Relaxed structures: In0.75Al0.25As0.3125P0.125Sb0.5625/Hg0.3125Cd0.4375Mg0.25Te on MgSe0.1875Te0.8125(110)

Each layer is strained to the substrate's lattice, and an alloy is one quasirandom cell.

Bulk Hg0.3125Cd0.4375Mg0.25Te, strained in its (110) plane (7 Cd, 5 Hg, 4 Mg and 16 Te atoms), relaxed in r2SCAN+rVV10:
32
Lattice="8.9873 0 0 0 12.71 0 0 0 9.4329" pbc="T T T"
Cd 4.496 0.019 1.185
Mg 8.975 0.027 1.179
Te 2.243 4.728 1.175
Te 6.746 4.7 1.21
Hg 4.5 6.388 1.188
Hg 8.982 6.404 1.191
Te 2.213 11.106 1.215
Te 6.768 11.084 1.21
Te 8.949 1.545 3.51
Te 4.553 1.576 3.536
Hg 2.251 3.186 3.531
Te 4.489 7.956 3.54
Te 8.986 7.973 3.533
Mg 2.252 9.56 3.524
Mg 6.729 9.556 3.529
Mg 6.766 3.228 3.562
Cd 4.497 0.028 5.885
Cd 8.986 0.026 5.881
Te 2.248 4.728 5.891
Te 6.732 4.718 5.893
Hg 0 6.406 5.877
Cd 4.492 6.401 5.885
Te 2.249 11.072 5.86
Te 6.741 11.056 5.867
Cd 2.235 3.196 8.247
Te 4.494 1.542 8.253
Te 8.984 1.513 8.269
Cd 6.75 3.205 8.261
Te 4.497 7.916 8.257
Te 8.978 7.918 8.253
Hg 2.244 9.589 8.265
Cd 6.736 9.591 8.264

A superlattice of the two layers (8 Al, 10 As, 14 Cd, 10 Hg, 24 In, 8 Mg, 4 P, 18 Sb and 32 Te atoms), relaxed in r2SCAN:
128
Lattice="8.9873 0 0 0 12.71 0 0 0 36.169" pbc="T T T"
Sb 6.75 11.162 0.91
P 2.228 4.77 1.03
In 4.44 0.01 1.131
As 6.76 4.7 1.147
In 4.455 6.114 1.085
As 2.206 11.29 1.105
In 0.014 0.088 1.173
In 0.036 6.145 1.15
In 2.131 3.327 3.147
As 8.893 1.812 3.204
Al 6.87 3.296 3.175
Sb 4.47 8 3.151
In 6.761 9.601 3.198
In 2.213 9.678 3.194
Sb 4.577 1.836 3.27
Sb 0.01 7.919 3.359
In 8.92 0.321 5.446
In 4.539 6.353 5.409
Sb 6.879 4.746 5.493
Sb 2.106 4.943 5.472
Sb 6.795 11.15 5.547
Sb 2.204 11.345 5.467
In 4.562 0.189 5.581
Al 8.935 6.534 5.656
P 8.909 7.972 7.592
Sb 4.575 8.059 7.624
Al 6.939 9.416 7.607
As 4.587 1.828 7.667
As 8.898 1.819 7.654
In 2.239 3.226 7.689
Al 6.76 3.175 7.715
In 2.086 9.55 7.651
In 0 6.278 9.625
Sb 6.787 11.131 9.644
In 4.45 0.054 9.657
In 0.025 0.161 9.735
As 6.774 4.67 9.713
P 2.206 4.831 9.699
In 4.476 6.155 9.71
As 2.192 11.282 9.695
As 8.903 1.812 11.842
Al 6.874 3.274 11.782
In 2.127 3.357 11.816
In 2.226 9.696 11.823
Sb 4.569 1.812 11.889
Sb 4.447 7.942 11.883
In 6.74 9.542 11.936
Sb 0.026 7.901 11.962
In 8.92 0.345 14.085
Sb 6.881 4.727 14.095
Sb 2.204 11.374 14.089
In 4.558 0.214 14.233
Sb 2.101 4.918 14.184
In 4.54 6.311 14.154
Sb 6.791 11.195 14.209
Al 8.926 6.515 14.26
P 8.876 8.051 16.119
In 2.096 9.481 16.169
As 4.614 1.79 16.342
In 2.21 3.064 16.295
Al 6.783 3.089 16.257
Sb 4.6 8.11 16.281
Al 6.923 9.482 16.252
As 8.866 1.701 16.354
Hg 8.95 6.553 18.13
Cd 4.562 0.041 18.298
Mg 8.976 0.057 18.369
Te 6.787 4.635 18.428
Hg 4.514 6.41 18.398
Te 6.83 10.958 18.465
Te 2.224 11.093 18.53
Te 2.195 4.765 18.565
Te 0.01 7.846 20.719
Te 8.937 1.444 20.783
Te 4.55 1.458 20.778
Mg 6.755 3.125 20.792
Mg 6.751 9.424 20.834
Mg 2.251 9.454 20.823
Hg 2.245 3.086 20.85
Te 4.497 7.86 20.874
Te 6.735 4.61 23.132
Hg 8.985 6.312 23.093
Te 2.248 10.978 23.143
Te 6.745 10.97 23.129
Te 2.253 4.635 23.198
Cd 4.503 6.304 23.207
Cd 0.003 12.648 23.165
Cd 4.497 12.65 23.153
Te 4.5 1.454 25.524
Cd 6.755 3.124 25.528
Te 8.979 7.807 25.499
Cd 6.747 9.495 25.524
Te 8.984 1.424 25.554
Cd 2.236 3.104 25.554
Te 4.5 7.831 25.561
Hg 2.235 9.496 25.556
Te 2.24 4.636 27.91
Te 6.747 4.594 27.934
Hg 4.506 6.287 27.914
Hg 8.975 6.315 27.893
Te 2.217 11.016 27.941
Te 6.788 11.005 27.893
Cd 4.505 12.638 27.89
Mg 0.004 12.655 27.895
Te 8.932 1.436 30.237
Te 4.497 7.899 30.231
Te 8.983 7.888 30.24
Mg 6.742 9.482 30.201
Te 4.552 1.472 30.253
Hg 2.238 3.07 30.256
Mg 6.758 3.131 30.301
Mg 2.245 9.473 30.253
Cd 4.486 6.308 32.536
Te 2.253 4.629 32.599
Te 6.725 4.621 32.642
Hg 0.004 6.297 32.571
Te 2.247 10.923 32.628
Te 6.736 10.946 32.552
Cd 0.014 12.608 32.607
Cd 4.475 12.619 32.598
Te 0.03 1.564 34.913
Te 4.455 1.557 34.91
Te 4.414 7.797 34.941
Cd 6.729 9.414 34.929
Te 0.053 7.803 34.991
Cd 6.739 3.229 35.138
Cd 2.24 3.323 35.119
Hg 2.227 9.695 35.24
